Relaxed structures: Fm-3m LaSb(100) on Fm-3m TiC(100)

4 cells of LaSb(100) on 9 of TiC(100), with [01-1] along [011]; the film is strained by −0.8% and −0.8% in the plane and +0.4% along its normal. The learned potential PET-MAD placed the film on the substrate, for up to three pairs of terminations. DFT then relaxed up to 6 Å on each side of the interface, with the rest of the substrate held and the rest of the film rigid, and the same atoms of each slab alone.

The interface (54 C, 16 La, 16 Sb and 54 Ti atoms), relaxed in r2SCAN+rVV10:
140
Lattice="9.1767 0 0 0 9.1767 0 0 0 38.4" pbc="T T F"
C -0.001 0 7.488
C 3.058 0 7.488
C 6.117 0 7.488
C -0.001 3.059 7.488
C 3.058 3.059 7.488
C 6.117 3.059 7.488
C -0.001 6.118 7.488
C 3.058 6.118 7.488
C 6.117 6.118 7.488
Ti 1.528 1.53 7.588
Ti 4.587 1.53 7.588
Ti 7.646 1.53 7.588
Ti 1.528 4.589 7.588
Ti 4.587 4.589 7.588
Ti 7.646 4.589 7.588
Ti 1.528 7.648 7.588
Ti 4.587 7.648 7.588
Ti 7.646 7.648 7.588
Ti 3.058 0.002 9.678
Ti 6.117 0.002 9.678
Ti 9.176 0.002 9.678
C 1.528 1.529 9.661
C 4.587 1.529 9.661
C 7.645 1.529 9.661
Ti 3.058 3.061 9.678
Ti 6.117 3.061 9.678
Ti 9.176 3.061 9.678
C 1.528 4.588 9.661
C 4.587 4.588 9.661
C 7.645 4.588 9.661
Ti 3.058 6.12 9.678
Ti 6.117 6.12 9.678
Ti 9.176 6.12 9.678
C 1.528 7.647 9.661
C 4.587 7.647 9.661
C 7.645 7.647 9.661
C 0 -0.001 11.814
C 3.058 -0.001 11.814
C 6.117 -0.001 11.814
Ti 1.528 1.532 11.822
Ti 4.587 1.532 11.822
Ti 7.646 1.532 11.822
C 0 3.058 11.814
C 3.058 3.058 11.814
C 6.117 3.058 11.814
Ti 1.528 4.591 11.822
Ti 4.587 4.591 11.822
Ti 7.646 4.591 11.822
C 0 6.117 11.814
C 3.058 6.117 11.814
C 6.117 6.117 11.814
Ti 1.528 7.65 11.822
Ti 4.587 7.65 11.822
Ti 7.646 7.65 11.822
Ti 0.008 0.001 13.977
Ti 3.058 0.001 13.985
Ti 6.108 0.001 13.977
C 1.533 1.526 14.001
C 4.583 1.526 14.001
C 7.646 1.525 13.984
Ti 0.007 3.052 13.963
Ti 3.058 3.05 13.977
Ti 6.109 3.052 13.963
C 1.534 4.589 13.984
C 4.583 4.589 13.984
C 7.646 4.589 13.971
Ti 0.007 6.126 13.963
Ti 3.058 6.128 13.977
Ti 6.109 6.126 13.963
C 1.533 7.652 14.001
C 4.583 7.653 14.001
C 7.646 7.653 13.984
Ti 7.646 1.514 16.099
C 0.001 3.058 16.118
C 6.116 3.058 16.118
Ti 1.545 4.589 16.099
Ti 4.572 4.589 16.099
Ti 7.646 4.589 16.054
C 0.001 6.119 16.118
C 6.116 6.119 16.118
Ti 7.646 7.664 16.099
C 0.009 0 16.177
C 3.058 0 16.231
C 6.108 0 16.177
Ti 1.547 1.511 16.153
Ti 4.569 1.511 16.153
C 3.058 3.05 16.177
C 3.058 6.128 16.177
Ti 1.547 7.666 16.153
Ti 4.569 7.666 16.153
Ti 6.131 3.073 18.132
Ti 9.162 3.073 18.132
Ti 6.131 6.104 18.132
Ti 9.162 6.104 18.132
C 7.646 4.588 18.227
Ti 6.15 0 18.279
Ti 9.143 0 18.279
C 7.647 1.561 18.3
Ti 3.058 3.092 18.279
C 1.498 4.589 18.301
C 4.619 4.589 18.3
Ti 3.058 6.085 18.279
C 7.647 7.616 18.3
Ti 3.058 0 18.452
C 1.493 1.566 18.455
C 4.624 1.566 18.456
C 1.493 7.612 18.455
C 4.624 7.612 18.455
Sb 7.645 4.587 20.476
La 0.862 2.193 21.063
La 5.252 2.193 21.064
Sb 3.057 4.586 21.115
La 0.862 6.979 21.063
La 5.252 6.979 21.063
Sb 7.645 9.175 21.115
Sb 3.057 9.175 21.382
Sb 0.745 2.309 24.399
Sb 5.371 2.309 24.399
La 3.058 4.585 24.378
Sb 0.745 6.86 24.398
Sb 5.371 6.86 24.398
La 7.647 9.173 24.378
La 7.646 4.584 24.46
La 3.058 9.173 24.47
La 0.767 2.29 27.69
La 5.355 2.29 27.69
Sb 3.054 4.583 27.663
Sb 7.642 4.583 27.663
La 0.767 6.879 27.69
La 5.355 6.879 27.69
Sb 3.054 9.172 27.663
Sb 7.642 9.172 27.663
La 3.058 0.002 30.821
La 7.646 0.002 30.821
La 3.058 4.59 30.821
La 7.646 4.59 30.821
Sb 0.76 2.294 30.99
Sb 5.348 2.294 30.99
Sb 0.76 6.882 30.99
Sb 5.348 6.882 30.99

The strained slab of Fm-3m LaSb(100) alone (16 La and 16 Sb atoms), relaxed in r2SCAN+rVV10:
32
Lattice="9.1767 0 0 0 9.1767 0 0 0 23.04" pbc="T T F"
Sb 3.058 4.575 6.579
Sb 7.646 4.575 6.58
Sb 3.058 9.164 6.579
Sb 7.646 9.164 6.579
La 0.765 2.282 6.698
La 5.354 2.283 6.698
La 0.765 6.87 6.698
La 5.353 6.872 6.699
Sb 0.765 2.28 9.896
Sb 5.353 2.28 9.896
La 3.06 4.573 9.859
La 7.649 4.573 9.859
Sb 0.765 6.868 9.896
Sb 5.353 6.868 9.896
La 3.06 9.162 9.86
La 7.648 9.161 9.86
Sb 3.057 4.57 13.136
Sb 7.645 4.57 13.136
Sb 3.057 9.158 13.136
Sb 7.645 9.158 13.136
La 0.77 2.276 13.163
La 5.358 2.276 13.163
La 0.77 6.865 13.163
La 5.358 6.865 13.163
La 3.061 4.577 16.295
La 7.649 4.577 16.295
La 3.061 9.165 16.295
La 7.649 9.165 16.295
Sb 0.763 2.28 16.464
Sb 5.351 2.28 16.464
Sb 0.763 6.868 16.464
Sb 5.351 6.868 16.464
